Relaxed surfaces of Zr2GeTe (P63/mmc)

Miller indices refer to the conventional cell with roughly a = 3.9 Å, c = 13.8 Å. A slab's termination, or an adsorbate's site, needn't be the most stable one. Unless it was free, the lattice is the bulk crystal's, which may come from another functional.

A (0001) slab with Te beyond the crystal's formula (Ge2Te3Zr4), relaxed in r2SCAN+rVV10:
9
Lattice="3.9384 0 0 -1.9692 3.4107 0 0 0 28.3729" pbc="T T F"
Te 0 2.274 7.471
Zr 1.969 1.137 9.273
Ge 0 0 10.804
Zr 0 2.274 12.25
Te 1.969 1.137 14.186
Zr 0 2.274 16.123
Ge 0 0 17.569
Zr 1.969 1.137 19.1
Te 0 2.274 20.902
